Relaxed structures from a DFT study of interstitial H at the metastable form of the coincidence interface of C54 TiSi2(001) with N-terminated wurtzite AlN(000-1)

They can include metastable forms and reference structures, such as a clean host or a free molecule. Learned potentials proposed many of the starting structures, and made any amorphous part.

A slab (Al36HN36Si54Ti27, net moment 2 μB), relaxed in r2SCAN with the first 30 atoms held:
154
Lattice="9.5153 0 0 4.7153 8.2648 0 0 0 36.88" pbc="T T F"
N 11.171 5.067 13.536
N 3.264 2.288 13.556
N 4.846 5.055 13.551
N 8.016 5.071 13.63
N 9.573 7.799 13.648
N 6.41 7.801 13.685
N 6.425 2.31 13.767
N 9.617 2.317 13.761
N 12.746 7.788 13.779
Al 3.284 0.491 14.213
Al 4.761 3.267 14.203
Al 11.278 3.281 14.186
Al 6.401 5.943 14.205
Al 12.765 5.861 14.19
Al 9.617 5.959 14.163
Al 6.406 0.45 14.312
Al 9.639 0.461 14.348
Al 8.016 3.275 14.295
Si 3.304 4.128 16.388
Si 3.281 1.24 16.669
Si 5.774 5.519 16.674
Si 10.285 5.495 16.679
Si 0.882 0.023 16.814
Si 5.889 0.046 16.786
Ti 5.778 2.685 16.751
Ti 10.445 2.698 16.806
Si 8.1 3.957 16.783
Ti 8.064 6.863 16.813
Ti 12.829 6.898 16.798
Si 8.169 1.311 16.921
H 9.628 0.47 5.321
N 9.621 0.469 6.345
N 3.272 0.467 6.531
N 8.025 3.217 6.503
N 12.768 5.98 6.55
N 6.454 0.465 6.557
N 4.847 3.221 6.578
N 11.189 3.217 6.567
N 6.423 5.98 6.562
N 9.595 5.972 6.576
Al 3.225 2.258 6.872
Al 6.495 2.332 6.886
Al 9.587 2.338 6.865
Al 7.975 5.005 6.865
Al 11.238 5.04 6.873
Al 4.818 5.107 6.875
Al 6.445 7.815 6.866
Al 9.526 7.844 6.882
Al 12.773 7.763 6.881
N 3.28 2.316 8.844
N 6.424 2.282 8.83
N 9.605 2.263 8.823
N 4.85 5.031 8.844
N 8.02 5.062 8.837
N 11.156 5.058 8.846
N 6.364 7.824 8.821
N 9.612 7.804 8.83
N 12.762 7.856 8.816
Al 3.268 0.461 9.228
Al 12.765 5.99 9.213
Al 6.462 0.467 9.341
Al 4.857 3.212 9.319
Al 8.029 3.209 9.26
Al 11.179 3.21 9.254
Al 6.424 5.987 9.265
Al 9.589 5.978 9.312
Al 9.616 0.473 9.368
N 3.275 0.451 11.195
N 4.869 3.21 11.236
N 11.18 3.211 11.207
N 6.431 5.988 11.209
N 9.585 5.987 11.224
N 12.77 6 11.186
N 6.462 0.47 11.287
N 9.613 0.469 11.303
N 8.022 3.21 11.252
Al 4.843 5.065 11.648
Al 11.184 5.061 11.628
Al 3.262 2.289 11.652
Al 8.006 5.061 11.691
Al 6.418 7.806 11.736
Al 9.57 7.812 11.713
Al 6.439 2.307 11.762
Al 9.614 2.311 11.76
Al 12.754 7.795 11.779
Si 4.469 3.388 18.813
Ti 11.666 4.774 18.78
Ti 4.54 0.639 18.869
Si 2.23 2.041 18.873
Si 6.929 2.029 18.921
Si 9.269 3.377 18.926
Ti 6.906 4.779 18.888
Si 4.564 6.165 18.871
Si 9.326 6.169 18.887
Si 6.84 7.519 18.906
Si 11.614 7.512 18.918
Ti 9.31 0.637 19.023
Ti 6.937 0.631 21.047
Ti 2.162 0.653 21.033
Si 4.573 2.059 21
Si 2.113 3.393 20.999
Si 6.881 3.383 21.04
Ti 4.535 4.761 21.012
Ti 9.28 4.788 21.042
Si 11.706 6.133 21.004
Si 6.937 6.169 21.044
Si 9.233 7.529 21.026
Si 9.323 2.056 21.078
Si 4.486 7.474 21.078
Si 5.692 1.333 23.127
Ti 10.463 6.822 23.135
Si 0.948 1.316 23.163
Ti 3.348 2.719 23.156
Ti 8.107 2.723 23.185
Si 5.759 4.11 23.157
Si 10.525 4.099 23.152
Si 3.307 5.435 23.16
Si 8.055 5.442 23.181
Ti 5.71 6.827 23.19
Si 8.098 8.234 23.153
Si 12.864 8.227 23.178
Si 10.451 8.241 25.212
Si 3.305 1.325 25.279
Si 8.071 1.332 25.327
Ti 5.716 2.702 25.274
Ti 10.48 2.702 25.283
Si 3.373 4.113 25.339
Si 5.724 5.405 25.325
Si 10.479 5.441 25.297
Ti 12.877 6.827 25.296
Ti 8.082 6.855 25.305
Si 5.693 8.256 25.292
Si 8.128 4.101 25.365
Si 11.596 7.633 27.271
Ti 4.482 0.558 27.38
Si 6.787 1.909 27.414
Si 9.424 3.441 27.402
Si 9.375 6.16 27.429
Si 6.775 7.619 27.441
Ti 9.25 0.655 27.498
Si 2.173 1.939 27.464
Si 4.52 3.296 27.45
Si 4.732 6.171 27.458
Ti 6.96 4.775 27.57
Ti 11.724 4.907 27.558
Si 8.072 2.618 29.186
Si 7.96 6.733 29.315
Si 12.968 6.994 29.298
Si 4.645 2.031 29.538
Si 2.273 3.164 29.547
Ti 4.578 4.622 29.544
Ti 10.421 7.478 29.465
Ti 9.404 4.702 29.573
Si 11.717 5.356 30.388

A slab (Al36HN36Si54Ti27, net moment 2 μB), relaxed in r2SCAN with the first 30 atoms held:
154
Lattice="9.5153 0 0 4.7153 8.2648 0 0 0 36.88" pbc="T T F"
N 11.171 5.067 13.536
N 3.264 2.288 13.556
N 4.846 5.055 13.551
N 8.016 5.071 13.63
N 9.573 7.799 13.648
N 6.41 7.801 13.685
N 6.425 2.31 13.767
N 9.617 2.317 13.761
N 12.746 7.788 13.779
Al 3.284 0.491 14.213
Al 4.761 3.267 14.203
Al 11.278 3.281 14.186
Al 6.401 5.943 14.205
Al 12.765 5.861 14.19
Al 9.617 5.959 14.163
Al 6.406 0.45 14.312
Al 9.639 0.461 14.348
Al 8.016 3.275 14.295
Si 3.304 4.128 16.388
Si 3.281 1.24 16.669
Si 5.774 5.519 16.674
Si 10.285 5.495 16.679
Si 0.882 0.023 16.814
Si 5.889 0.046 16.786
Ti 5.778 2.685 16.751
Ti 10.445 2.698 16.806
Si 8.1 3.957 16.783
Ti 8.064 6.863 16.813
Ti 12.829 6.898 16.798
Si 8.169 1.311 16.921
H 8.023 3.218 5.318
N 8.022 3.22 6.341
N 6.455 0.47 6.486
N 11.188 3.22 6.538
N 6.426 5.971 6.525
N 3.281 0.466 6.559
N 9.615 0.467 6.554
N 4.856 3.225 6.574
N 9.597 5.971 6.577
N 12.766 5.977 6.566
Al 6.454 2.238 6.877
Al 3.211 2.318 6.878
Al 9.647 2.336 6.884
Al 11.234 5.018 6.866
Al 4.845 5.119 6.861
Al 7.955 5.068 6.882
Al 6.418 7.754 6.87
Al 12.692 7.789 6.853
Al 9.632 7.854 6.872
N 3.291 2.288 8.837
N 6.457 2.323 8.812
N 9.564 2.287 8.816
N 4.836 5.027 8.842
N 8.03 5.016 8.816
N 11.158 5.07 8.847
N 6.392 7.841 8.824
N 9.571 7.801 8.829
N 12.772 7.833 8.832
Al 11.177 3.215 9.216
Al 6.425 5.974 9.223
Al 12.767 5.988 9.228
Al 3.274 0.457 9.302
Al 6.461 0.472 9.262
Al 9.61 0.473 9.343
Al 4.868 3.213 9.312
Al 9.585 5.973 9.308
Al 8.021 3.21 9.364
N 3.274 0.452 11.225
N 4.869 3.206 11.23
N 11.179 3.207 11.187
N 6.434 5.987 11.187
N 9.58 5.984 11.22
N 12.77 5.995 11.196
N 6.458 0.473 11.255
N 9.617 0.473 11.291
N 8.022 3.21 11.291
Al 4.845 5.064 11.643
Al 11.183 5.057 11.624
Al 3.261 2.295 11.658
Al 8.004 5.07 11.706
Al 6.412 7.802 11.737
Al 9.579 7.811 11.711
Al 6.431 2.296 11.771
Al 9.624 2.305 11.772
Al 12.75 7.799 11.756
Si 4.469 3.388 18.814
Ti 11.666 4.774 18.779
Ti 4.54 0.639 18.869
Si 2.23 2.041 18.873
Si 6.929 2.029 18.921
Si 9.27 3.377 18.927
Ti 6.906 4.779 18.887
Si 4.564 6.165 18.872
Si 9.326 6.169 18.887
Si 6.84 7.519 18.906
Si 11.614 7.512 18.918
Ti 9.31 0.637 19.023
Ti 6.937 0.631 21.047
Ti 2.162 0.653 21.033
Si 4.573 2.059 21
Si 2.113 3.393 20.999
Si 6.881 3.383 21.039
Ti 4.535 4.761 21.012
Ti 9.28 4.788 21.042
Si 11.706 6.133 21.004
Si 6.937 6.169 21.044
Si 9.233 7.529 21.026
Si 9.323 2.056 21.078
Si 4.486 7.475 21.078
Si 5.692 1.333 23.127
Ti 10.463 6.822 23.135
Si 0.948 1.316 23.163
Ti 3.348 2.719 23.156
Ti 8.107 2.723 23.185
Si 5.76 4.11 23.157
Si 10.526 4.099 23.152
Si 3.307 5.435 23.16
Si 8.055 5.442 23.181
Ti 5.71 6.827 23.19
Si 8.098 8.234 23.153
Si 12.864 8.227 23.178
Si 10.451 8.241 25.212
Si 3.305 1.325 25.279
Si 8.071 1.332 25.327
Ti 5.716 2.702 25.273
Ti 10.48 2.702 25.283
Si 3.373 4.114 25.339
Si 5.724 5.405 25.325
Si 10.479 5.441 25.297
Ti 12.877 6.827 25.296
Ti 8.083 6.855 25.305
Si 5.694 8.256 25.292
Si 8.128 4.101 25.364
Si 11.595 7.633 27.271
Ti 4.482 0.559 27.38
Si 6.788 1.91 27.412
Si 4.52 3.296 27.45
Si 9.425 3.44 27.402
Si 9.374 6.159 27.429
Si 6.776 7.619 27.442
Ti 9.25 0.655 27.498
Si 2.173 1.939 27.464
Si 4.733 6.171 27.458
Ti 6.96 4.775 27.57
Ti 11.724 4.907 27.558
Si 8.072 2.618 29.186
Si 7.959 6.73 29.316
Si 12.968 6.993 29.298
Si 4.645 2.032 29.538
Si 2.274 3.164 29.547
Ti 4.577 4.622 29.544
Ti 10.419 7.475 29.466
Ti 9.405 4.702 29.573
Si 11.718 5.355 30.389

A slab (Al36HN36Si54Ti27, net moment 5 μB), relaxed in r2SCAN with the first 30 atoms held:
154
Lattice="9.5153 0 0 4.7153 8.2648 0 0 0 36.88" pbc="T T F"
N 11.171 5.067 13.536
N 3.264 2.288 13.556
N 4.846 5.055 13.551
N 8.016 5.071 13.63
N 9.573 7.799 13.648
N 6.41 7.801 13.685
N 6.425 2.31 13.767
N 9.617 2.317 13.761
N 12.746 7.788 13.779
Al 3.284 0.491 14.213
Al 4.761 3.267 14.203
Al 11.278 3.281 14.186
Al 6.401 5.943 14.205
Al 12.765 5.861 14.19
Al 9.617 5.959 14.163
Al 6.406 0.45 14.312
Al 9.639 0.461 14.348
Al 8.016 3.275 14.295
Si 3.304 4.128 16.388
Si 3.281 1.24 16.669
Si 5.774 5.519 16.674
Si 10.285 5.495 16.679
Si 0.882 0.023 16.814
Si 5.889 0.046 16.786
Ti 5.778 2.685 16.751
Ti 10.445 2.698 16.806
Si 8.1 3.957 16.783
Ti 8.064 6.863 16.813
Ti 12.829 6.898 16.798
Si 8.169 1.311 16.921
N 3.279 0.467 6.529
N 8.025 3.222 6.5
N 12.767 5.977 6.546
N 6.453 0.467 6.555
N 9.625 0.471 6.556
N 4.849 3.222 6.576
N 11.194 3.221 6.565
N 6.425 5.976 6.559
N 9.597 5.973 6.578
Al 3.226 2.26 6.866
Al 6.496 2.332 6.88
Al 9.591 2.356 6.86
Al 7.978 5.007 6.864
Al 11.238 5.04 6.869
Al 4.818 5.106 6.87
Al 6.461 7.808 6.862
Al 9.531 7.844 6.882
Al 12.756 7.755 6.882
N 3.281 2.315 8.842
N 6.425 2.283 8.828
N 9.604 2.274 8.834
N 4.85 5.032 8.842
N 8.02 5.062 8.835
N 11.156 5.059 8.845
N 6.374 7.818 8.831
N 9.612 7.805 8.83
N 12.752 7.849 8.829
Al 3.273 0.463 9.231
Al 12.764 5.985 9.218
Al 6.458 0.469 9.345
Al 9.615 0.472 9.348
Al 4.858 3.212 9.316
Al 8.025 3.212 9.264
Al 11.183 3.213 9.253
Al 6.425 5.982 9.27
Al 9.59 5.978 9.311
N 3.276 0.451 11.196
N 4.869 3.21 11.234
N 11.181 3.212 11.206
N 6.431 5.987 11.211
N 9.585 5.987 11.223
N 12.77 5.998 11.188
N 6.461 0.472 11.289
N 9.614 0.469 11.295
N 8.021 3.211 11.253
Al 4.843 5.064 11.65
Al 11.184 5.061 11.63
Al 3.263 2.289 11.653
Al 8.007 5.061 11.694
Al 6.417 7.807 11.733
Al 9.57 7.811 11.714
Al 6.439 2.308 11.765
Al 9.615 2.309 11.756
Al 12.756 7.797 11.775
Si 4.47 3.386 18.812
Ti 11.666 4.772 18.779
Ti 4.54 0.638 18.869
Si 2.23 2.04 18.874
Si 6.929 2.029 18.921
Si 9.269 3.377 18.928
Ti 6.904 4.777 18.887
Si 4.565 6.165 18.87
Si 9.325 6.167 18.887
Si 6.839 7.518 18.907
Si 11.614 7.511 18.916
Ti 9.311 0.637 19.022
Ti 6.937 0.63 21.044
Ti 2.16 0.652 21.035
Si 4.57 2.058 20.998
Si 2.113 3.393 21.001
Si 6.88 3.381 21.039
Ti 4.535 4.759 21.009
Ti 9.281 4.787 21.046
Si 11.706 6.131 21.003
Si 6.938 6.169 21.043
Si 9.232 7.527 21.027
Si 9.321 2.057 21.079
Si 4.484 7.475 21.077
Si 5.692 1.332 23.119
Ti 10.462 6.817 23.134
Si 0.944 1.32 23.168
Ti 3.35 2.716 23.158
Ti 8.101 2.724 23.19
Si 5.76 4.111 23.156
Si 10.524 4.09 23.16
Si 3.309 5.433 23.154
Si 8.05 5.436 23.188
Ti 5.71 6.827 23.189
Si 8.096 8.232 23.154
Si 12.865 8.229 23.171
Si 10.447 8.245 25.196
Si 3.304 1.33 25.283
Si 8.066 1.339 25.332
Ti 5.722 2.693 25.266
Ti 10.485 2.702 25.307
Si 3.37 4.113 25.335
Si 5.74 5.401 25.329
Si 10.474 5.442 25.3
Ti 8.086 6.85 25.31
Ti 12.878 6.828 25.281
Si 5.697 8.257 25.281
Si 8.128 4.101 25.382
Si 11.591 7.644 27.249
Ti 4.477 0.548 27.356
Si 6.818 1.926 27.447
Si 4.555 3.349 27.387
Si 9.426 3.432 27.428
Si 4.694 6.191 27.423
Si 9.377 6.15 27.427
Si 6.759 7.607 27.439
Ti 9.263 0.652 27.462
Si 2.173 1.867 27.538
Ti 11.71 4.921 27.57
Ti 6.921 4.784 27.682
Si 8.224 2.513 29.221
Si 8.031 6.86 29.293
Si 12.969 7.048 29.284
Si 4.181 2.03 29.389
H 6.336 4.717 29.426
Ti 4.503 4.652 29.468
Ti 10.443 7.524 29.453
Si 2.013 3.215 29.596
Ti 9.395 4.745 29.595
Si 11.713 5.435 30.405

A slab (Al36HN36Si54Ti27, net moment 5 μB), relaxed in r2SCAN with the first 30 atoms held:
154
Lattice="9.5153 0 0 4.7153 8.2648 0 0 0 36.88" pbc="T T F"
N 11.171 5.067 13.536
N 3.264 2.288 13.556
N 4.846 5.055 13.551
N 8.016 5.071 13.63
N 9.573 7.799 13.648
N 6.41 7.801 13.685
N 6.425 2.31 13.767
N 9.617 2.317 13.761
N 12.746 7.788 13.779
Al 3.284 0.491 14.213
Al 4.761 3.267 14.203
Al 11.278 3.281 14.186
Al 6.401 5.943 14.205
Al 12.765 5.861 14.19
Al 9.617 5.959 14.163
Al 6.406 0.45 14.312
Al 9.639 0.461 14.348
Al 8.016 3.275 14.295
Si 3.304 4.128 16.388
Si 3.281 1.24 16.669
Si 5.774 5.519 16.674
Si 10.285 5.495 16.679
Si 0.882 0.023 16.814
Si 5.889 0.046 16.786
Ti 5.778 2.685 16.751
Ti 10.445 2.698 16.806
Si 8.1 3.957 16.783
Ti 8.064 6.863 16.813
Ti 12.829 6.898 16.798
Si 8.169 1.311 16.921
N 3.279 0.467 6.53
N 8.024 3.222 6.501
N 12.767 5.977 6.546
N 6.453 0.467 6.555
N 9.625 0.472 6.556
N 4.848 3.222 6.576
N 11.194 3.221 6.564
N 6.425 5.976 6.559
N 9.597 5.973 6.578
Al 3.226 2.259 6.866
Al 6.496 2.332 6.88
Al 9.591 2.356 6.86
Al 7.977 5.008 6.864
Al 11.238 5.04 6.869
Al 4.819 5.106 6.87
Al 6.461 7.807 6.861
Al 9.531 7.844 6.882
Al 12.756 7.755 6.883
N 3.281 2.316 8.841
N 6.425 2.283 8.829
N 9.605 2.274 8.834
N 4.85 5.032 8.842
N 8.02 5.062 8.836
N 11.156 5.059 8.845
N 6.374 7.819 8.831
N 9.612 7.805 8.831
N 12.752 7.849 8.829
Al 3.273 0.463 9.231
Al 12.764 5.985 9.218
Al 6.458 0.47 9.345
Al 9.616 0.472 9.348
Al 4.858 3.212 9.316
Al 8.025 3.212 9.264
Al 11.183 3.213 9.253
Al 6.425 5.982 9.269
Al 9.59 5.978 9.312
N 3.276 0.451 11.196
N 4.869 3.21 11.234
N 11.181 3.212 11.206
N 6.431 5.987 11.21
N 9.585 5.987 11.224
N 12.77 5.998 11.188
N 6.461 0.472 11.289
N 9.614 0.469 11.295
N 8.021 3.211 11.253
Al 4.843 5.064 11.65
Al 11.184 5.061 11.63
Al 3.263 2.289 11.653
Al 8.006 5.062 11.694
Al 6.417 7.807 11.733
Al 9.57 7.812 11.714
Al 6.439 2.308 11.765
Al 9.615 2.309 11.755
Al 12.756 7.797 11.775
Si 4.469 3.386 18.816
Ti 11.667 4.774 18.779
Ti 4.54 0.638 18.872
Si 2.231 2.043 18.874
Si 6.928 2.028 18.92
Si 9.271 3.377 18.925
Ti 6.905 4.778 18.886
Si 4.564 6.164 18.87
Si 9.326 6.167 18.887
Si 6.842 7.52 18.904
Si 11.616 7.511 18.92
Ti 9.312 0.638 19.022
Ti 6.936 0.633 21.047
Ti 2.164 0.651 21.03
Si 4.576 2.061 21.002
Si 2.114 3.393 20.999
Si 6.879 3.383 21.036
Ti 4.532 4.762 21.011
Ti 9.282 4.786 21.04
Si 11.703 6.135 21.011
Si 6.935 6.171 21.038
Si 9.242 7.519 21.03
Si 9.324 2.06 21.074
Si 4.485 7.473 21.072
Si 5.689 1.318 23.138
Si 0.951 1.317 23.16
Ti 3.353 2.72 23.157
Ti 8.103 2.721 23.176
Si 5.755 4.117 23.15
Si 10.531 4.103 23.157
Si 3.303 5.434 23.162
Si 8.06 5.455 23.167
Ti 5.71 6.835 23.18
Ti 10.468 6.826 23.158
Si 8.108 8.229 23.153
Si 12.866 8.223 23.168
Si 3.354 1.309 25.274
Si 8.093 1.314 25.299
Ti 5.729 2.703 25.261
Ti 10.483 2.702 25.28
Si 8.108 4.13 25.303
Si 5.707 5.43 25.308
Si 10.474 5.433 25.337
Ti 8.08 6.847 25.307
Ti 12.853 6.839 25.291
Si 10.461 8.241 25.272
Si 5.717 8.264 25.288
Si 3.35 4.101 25.357
Si 6.88 1.895 27.342
Si 2.165 1.843 27.369
Si 4.659 3.467 27.392
Si 9.341 3.511 27.357
Si 4.664 6.245 27.424
Si 6.81 7.596 27.446
Si 11.632 7.616 27.369
Ti 4.516 0.607 27.539
Ti 9.304 0.723 27.519
Ti 6.95 4.783 27.535
Si 9.325 6.189 27.453
Ti 11.701 4.812 27.632
Si 8.032 2.606 29.212
H 5.054 0.725 29.302
Si 3.493 2.591 29.265
Si 10.568 2.525 29.405
Si 7.812 6.663 29.372
Si 12.93 6.958 29.402
Ti 4.724 4.792 29.499
Ti 10.389 7.22 29.513
Ti 9.319 4.723 29.609
Si 11.799 5.023 30.286

A slab (Al36HN36Si54Ti27, net moment 5 μB), relaxed in r2SCAN with the first 30 atoms held:
154
Lattice="9.5153 0 0 4.7153 8.2648 0 0 0 36.88" pbc="T T F"
N 11.171 5.067 13.536
N 3.264 2.288 13.556
N 4.846 5.055 13.551
N 8.016 5.071 13.63
N 9.573 7.799 13.648
N 6.41 7.801 13.685
N 6.425 2.31 13.767
N 9.617 2.317 13.761
N 12.746 7.788 13.779
Al 3.284 0.491 14.213
Al 4.761 3.267 14.203
Al 11.278 3.281 14.186
Al 6.401 5.943 14.205
Al 12.765 5.861 14.19
Al 9.617 5.959 14.163
Al 6.406 0.45 14.312
Al 9.639 0.461 14.348
Al 8.016 3.275 14.295
Si 3.304 4.128 16.388
Si 3.281 1.24 16.669
Si 5.774 5.519 16.674
Si 10.285 5.495 16.679
Si 0.882 0.023 16.814
Si 5.889 0.046 16.786
Ti 5.778 2.685 16.751
Ti 10.445 2.698 16.806
Si 8.1 3.957 16.783
Ti 8.064 6.863 16.813
Ti 12.829 6.898 16.798
Si 8.169 1.311 16.921
N 3.279 0.467 6.53
N 8.025 3.222 6.501
N 12.767 5.977 6.547
N 6.453 0.467 6.555
N 9.625 0.471 6.556
N 4.848 3.222 6.576
N 11.194 3.221 6.565
N 6.425 5.976 6.56
N 9.597 5.973 6.577
Al 3.226 2.26 6.866
Al 6.496 2.332 6.88
Al 9.591 2.356 6.86
Al 7.978 5.007 6.864
Al 11.238 5.04 6.869
Al 4.818 5.106 6.87
Al 6.461 7.808 6.862
Al 9.531 7.844 6.882
Al 12.757 7.755 6.883
N 3.281 2.315 8.842
N 6.425 2.283 8.829
N 9.604 2.274 8.834
N 4.85 5.032 8.842
N 8.02 5.062 8.836
N 11.156 5.059 8.846
N 6.374 7.818 8.831
N 9.612 7.804 8.831
N 12.752 7.85 8.829
Al 3.273 0.463 9.231
Al 12.764 5.985 9.217
Al 6.458 0.47 9.345
Al 9.615 0.472 9.349
Al 4.858 3.212 9.317
Al 8.025 3.212 9.264
Al 11.183 3.213 9.252
Al 6.425 5.982 9.27
Al 9.59 5.978 9.313
N 3.276 0.451 11.196
N 4.869 3.21 11.234
N 11.181 3.212 11.206
N 6.431 5.987 11.211
N 9.585 5.987 11.224
N 12.771 5.998 11.188
N 6.461 0.472 11.289
N 9.614 0.469 11.295
N 8.02 3.211 11.253
Al 11.184 5.06 11.629
Al 3.262 2.289 11.653
Al 4.843 5.064 11.65
Al 8.006 5.061 11.694
Al 6.417 7.807 11.733
Al 9.57 7.812 11.714
Al 6.439 2.308 11.765
Al 9.615 2.31 11.755
Al 12.756 7.797 11.775
Si 4.47 3.388 18.814
Ti 11.666 4.773 18.779
Ti 4.54 0.638 18.87
Si 2.23 2.041 18.874
Si 6.928 2.03 18.919
Si 9.269 3.378 18.927
Ti 6.906 4.779 18.887
Si 4.563 6.162 18.87
Si 9.326 6.168 18.888
Si 6.842 7.519 18.906
Si 11.614 7.511 18.917
Ti 9.31 0.637 19.023
Ti 6.938 0.632 21.042
Ti 2.163 0.652 21.034
Si 4.572 2.058 20.997
Si 2.111 3.394 21.001
Si 6.88 3.383 21.036
Ti 4.532 4.761 21.012
Ti 9.281 4.787 21.045
Si 11.704 6.135 21.004
Si 6.936 6.167 21.043
Si 9.236 7.527 21.027
Si 9.325 2.055 21.079
Si 4.49 7.471 21.073
Si 5.695 1.331 23.121
Ti 10.461 6.818 23.141
Si 0.952 1.316 23.171
Ti 3.349 2.719 23.154
Ti 8.107 2.727 23.179
Si 5.758 4.112 23.151
Si 10.528 4.097 23.164
Si 3.301 5.436 23.16
Si 8.053 5.444 23.179
Ti 5.71 6.826 23.187
Si 8.099 8.233 23.156
Si 12.864 8.214 23.164
Si 10.448 8.246 25.217
Si 3.305 1.318 25.282
Si 8.101 1.312 25.269
Ti 5.707 2.707 25.257
Ti 10.483 2.696 25.311
Si 3.367 4.121 25.328
Si 5.72 5.405 25.334
Si 10.464 5.438 25.316
Ti 12.875 6.828 25.303
Ti 8.084 6.853 25.3
Si 5.708 8.243 25.294
Si 8.121 4.109 25.364
Si 6.846 1.905 27.325
Si 11.593 7.635 27.273
Ti 4.506 0.597 27.414
Si 4.481 3.272 27.419
Si 9.394 3.45 27.419
Si 9.342 6.18 27.445
Si 6.791 7.607 27.433
Ti 9.233 0.643 27.476
Si 2.168 1.909 27.504
Si 4.738 6.164 27.488
Ti 6.943 4.756 27.6
Ti 11.726 4.943 27.57
Si 8.023 2.574 29.237
Si 12.985 6.98 29.323
Si 5.485 2.179 29.432
Si 7.98 6.816 29.354
Si 1.945 3.203 29.509
Ti 10.442 7.495 29.471
Ti 4.407 4.558 29.566
Ti 9.328 4.723 29.582
H 3.421 2.948 30.113
Si 11.633 5.416 30.401

A slab (Al36HN36Si54Ti27, net moment 5 μB), relaxed in r2SCAN with the first 30 atoms held:
154
Lattice="9.5153 0 0 4.7153 8.2648 0 0 0 36.88" pbc="T T F"
N 11.171 5.067 13.536
N 3.264 2.288 13.556
N 4.846 5.055 13.551
N 8.016 5.071 13.63
N 9.573 7.799 13.648
N 6.41 7.801 13.685
N 6.425 2.31 13.767
N 9.617 2.317 13.761
N 12.746 7.788 13.779
Al 3.284 0.491 14.213
Al 4.761 3.267 14.203
Al 11.278 3.281 14.186
Al 6.401 5.943 14.205
Al 12.765 5.861 14.19
Al 9.617 5.959 14.163
Al 6.406 0.45 14.312
Al 9.639 0.461 14.348
Al 8.016 3.275 14.295
Si 3.304 4.128 16.388
Si 3.281 1.24 16.669
Si 5.774 5.519 16.674
Si 10.285 5.495 16.679
Si 0.882 0.023 16.814
Si 5.889 0.046 16.786
Ti 5.778 2.685 16.751
Ti 10.445 2.698 16.806
Si 8.1 3.957 16.783
Ti 8.064 6.863 16.813
Ti 12.829 6.898 16.798
Si 8.169 1.311 16.921
N 3.279 0.467 6.53
N 8.025 3.222 6.501
N 12.767 5.977 6.547
N 6.453 0.467 6.555
N 9.625 0.472 6.556
N 4.849 3.222 6.576
N 11.194 3.221 6.565
N 6.425 5.976 6.559
N 9.597 5.973 6.578
Al 3.226 2.26 6.866
Al 6.496 2.332 6.88
Al 9.591 2.356 6.86
Al 7.978 5.007 6.864
Al 11.238 5.04 6.869
Al 4.818 5.106 6.87
Al 6.461 7.808 6.862
Al 9.531 7.844 6.882
Al 12.757 7.755 6.883
N 3.281 2.315 8.842
N 6.425 2.283 8.829
N 9.604 2.274 8.834
N 4.851 5.032 8.842
N 8.02 5.062 8.836
N 11.156 5.059 8.846
N 6.374 7.818 8.831
N 9.612 7.805 8.831
N 12.752 7.85 8.829
Al 3.273 0.463 9.231
Al 12.764 5.985 9.218
Al 6.458 0.47 9.345
Al 9.615 0.472 9.349
Al 4.858 3.212 9.316
Al 8.025 3.212 9.264
Al 11.183 3.213 9.252
Al 6.425 5.982 9.27
Al 9.59 5.978 9.312
N 3.276 0.451 11.196
N 4.869 3.21 11.234
N 11.181 3.212 11.206
N 6.431 5.987 11.211
N 9.585 5.987 11.224
N 12.77 5.998 11.188
N 6.461 0.472 11.289
N 9.614 0.469 11.295
N 8.021 3.211 11.253
Al 4.843 5.064 11.65
Al 11.184 5.06 11.629
Al 3.263 2.289 11.653
Al 8.007 5.061 11.694
Al 6.417 7.807 11.733
Al 9.57 7.812 11.714
Al 6.439 2.308 11.765
Al 9.615 2.309 11.755
Al 12.756 7.797 11.775
Si 4.472 3.392 18.815
Ti 11.668 4.777 18.779
Ti 4.542 0.644 18.87
Si 2.232 2.044 18.872
Si 6.931 2.033 18.921
Si 9.272 3.381 18.926
Ti 6.908 4.783 18.888
Si 4.566 6.168 18.871
Si 9.328 6.173 18.886
Si 6.842 7.523 18.906
Si 11.617 7.516 18.918
Ti 9.313 0.64 19.023
Ti 6.94 0.636 21.046
Ti 2.165 0.657 21.032
Si 4.575 2.063 21.002
Si 2.117 3.397 21
Si 6.883 3.387 21.039
Ti 4.537 4.766 21.014
Ti 9.283 4.793 21.04
Si 11.709 6.137 21.003
Si 6.939 6.174 21.044
Si 9.236 7.533 21.026
Si 9.324 2.061 21.076
Si 4.489 7.479 21.078
Si 5.697 1.341 23.127
Si 10.53 4.108 23.15
Ti 10.468 6.828 23.133
Si 0.951 1.323 23.161
Ti 3.351 2.727 23.16
Ti 8.111 2.731 23.184
Si 5.764 4.117 23.158
Si 3.31 5.442 23.163
Si 8.057 5.447 23.18
Ti 5.714 6.834 23.19
Si 8.103 8.239 23.151
Si 12.868 8.233 23.175
Si 10.455 8.249 25.207
Si 3.314 1.327 25.279
Si 8.082 1.34 25.319
Ti 5.72 2.71 25.276
Ti 10.488 2.71 25.279
Si 3.38 4.128 25.344
Si 5.733 5.409 25.326
Si 10.48 5.448 25.297
Ti 12.889 6.836 25.298
Ti 8.092 6.86 25.302
Si 5.708 8.261 25.291
Si 8.14 4.11 25.367
Si 11.599 7.648 27.26
Ti 4.493 0.577 27.377
Si 6.811 1.923 27.403
Si 9.445 3.433 27.404
Si 9.373 6.176 27.434
Si 6.791 7.612 27.445
Ti 9.251 0.656 27.493
Si 2.149 1.909 27.466
Si 4.54 3.307 27.456
Si 4.75 6.178 27.458
Ti 6.974 4.773 27.581
Ti 11.713 4.926 27.58
Si 8.077 2.641 29.188
Si 7.978 6.738 29.33
Si 13.01 7.049 29.289
Ti 10.428 7.541 29.45
Si 2.41 3.172 29.468
Si 4.74 2.059 29.556
Ti 4.581 4.641 29.569
Ti 9.451 4.712 29.567
H 10.691 3.013 30.402
Si 11.773 5.482 30.404
